Relaxed structures from a DFT study of one impact of a neutral 25 eV H atom on bare monoclinic HfO2(-111); incident along the normal, aimed at a point 0.1 Å from the highest Hf atom, on a line that passes 1.69 Å from O at the top and 0.10 Å from Hf 0.9 Å below the top

They can include metastable forms, forms that only their symmetry keeps from distorting, and reference structures, such as a clean host or a free molecule. Many lattices were held, and may come from another functional. Learned potentials proposed many of the starting structures, and made any amorphous part.

A slab (48 Hf and 96 O atoms), relaxed in PBEsol with the first 27 atoms held:
144
Lattice="11.8704 0 0 -4.9449 11.0328 0 0 0 26" pbc="T T F"
O 7.925 3.174 2
O 2.319 6.852 2
O -3.286 10.529 2
O 10.59 0.416 2.448
O 4.985 4.093 2.448
O -0.62 7.771 2.448
O 4.385 0.5 2.553
O -1.22 4.177 2.553
O 5.045 7.855 2.553
O 8.164 0.628 2.949
Hf 9.442 2.306 2.904
O 2.559 4.306 2.949
Hf 3.837 5.984 2.904
O -3.046 7.983 2.949
Hf -1.768 9.662 2.904
O 1.771 1.988 3.136
O 8.036 5.665 3.136
O 2.431 9.343 3.136
Hf 3.791 2.556 3.16
Hf -1.815 6.234 3.16
Hf 4.451 9.911 3.16
Hf 6.25 0.095 3.445
Hf 0.579 0.316 3.425
Hf 0.645 3.773 3.445
Hf 6.844 3.994 3.425
Hf 6.911 7.45 3.445
Hf 1.239 7.671 3.425
O 5.84 2.1 3.938
O 0.235 5.778 3.938
O 6.5 9.456 3.938
O -0.57 2.212 4.159
O 5.695 5.889 4.159
O 0.09 9.567 4.159
O 8.53 3.054 4.499
O 2.924 6.731 4.499
O -2.681 10.409 4.499
O 3.751 2.925 5.122
O -1.854 6.603 5.122
O 4.412 10.28 5.122
O 6.664 0.178 5.502
O 1.059 3.855 5.502
O 7.325 7.533 5.502
O 0.259 0.288 5.724
O 6.525 3.965 5.723
O 0.919 7.643 5.724
Hf 5.507 2.036 6.049
Hf -0.098 5.713 6.049
Hf 6.167 9.391 6.049
O 4.235 0.432 6.209
O -1.37 4.11 6.209
O 4.895 7.788 6.209
Hf -0.246 2.266 6.279
Hf 6.019 5.944 6.279
Hf 0.414 9.622 6.279
Hf 8.553 3.512 6.484
Hf 2.948 7.19 6.484
Hf -2.657 10.868 6.484
O 9.69 1.694 6.598
O 4.085 5.372 6.598
O -1.521 9.049 6.598
Hf 8.422 0.12 6.759
Hf 2.816 3.798 6.759
Hf -2.789 7.475 6.759
O 1.816 1.843 7.054
O 8.081 5.52 7.054
O 2.476 9.198 7.054
O 7.259 1.948 7.272
O 1.654 5.625 7.272
O -3.952 9.303 7.272
O 4.5 2.864 7.62
O -1.106 6.541 7.62
O 5.16 10.219 7.62
O -0.198 2.707 8.314
O 6.067 6.384 8.314
O 0.462 10.062 8.314
O 8.905 3.616 8.673
O 3.3 7.294 8.673
O -2.305 10.971 8.673
O 8.086 0.044 8.889
O 2.481 3.722 8.889
O -3.124 7.399 8.889
Hf 1.48 1.768 9.178
Hf 7.746 5.445 9.178
Hf 2.141 9.123 9.178
O 0.213 0.194 9.345
O 6.479 3.871 9.345
O 0.874 7.549 9.345
Hf 7.613 2.051 9.464
Hf 2.008 5.729 9.463
Hf -3.597 9.406 9.464
O 5.666 1.455 9.738
Hf 4.544 3.299 9.656
O 0.061 5.133 9.738
Hf -1.061 6.977 9.656
O 6.326 8.811 9.738
Hf 5.204 10.654 9.656
Hf -1.21 3.527 9.883
Hf 5.055 7.205 9.883
Hf -0.55 10.882 9.883
O 9.644 1.598 10.202
O 4.038 5.276 10.202
O -1.567 8.954 10.202
O 3.238 1.708 10.426
O -2.367 5.386 10.426
O 3.899 9.063 10.426
O 0.541 2.636 10.809
O 6.806 6.313 10.809
O 1.201 9.991 10.809
O 7.629 2.502 11.449
O 2.024 6.18 11.449
O -3.581 9.857 11.449
O 4.858 3.353 11.779
O -0.747 7.031 11.779
O 5.518 10.709 11.779
O 10.319 3.451 11.99
O 4.714 7.129 11.99
O -0.891 10.806 11.99
Hf 9.311 1.559 12.516
Hf 3.641 1.783 12.479
Hf 3.706 5.237 12.516
Hf -1.965 5.46 12.479
Hf -1.899 8.915 12.516
Hf 4.301 9.138 12.479
Hf 0.488 2.989 12.772
O 2.507 3.567 12.796
Hf 6.753 6.666 12.772
O -3.098 7.244 12.796
Hf 1.148 10.344 12.772
O 3.168 10.922 12.796
O 1.725 1.247 12.996
O 7.991 4.925 12.996
O 2.386 8.602 12.996
Hf 6.704 3.248 13.051
Hf 1.099 6.925 13.05
Hf -4.506 10.603 13.051
O 5.5 1.38 13.388
O -0.105 5.058 13.388
O 6.16 8.735 13.388
O 11.165 1.456 13.511
O 5.56 5.134 13.511
O -0.045 8.811 13.511
O 8.224 2.372 13.948
O 2.618 6.05 13.948
O -2.987 9.728 13.948
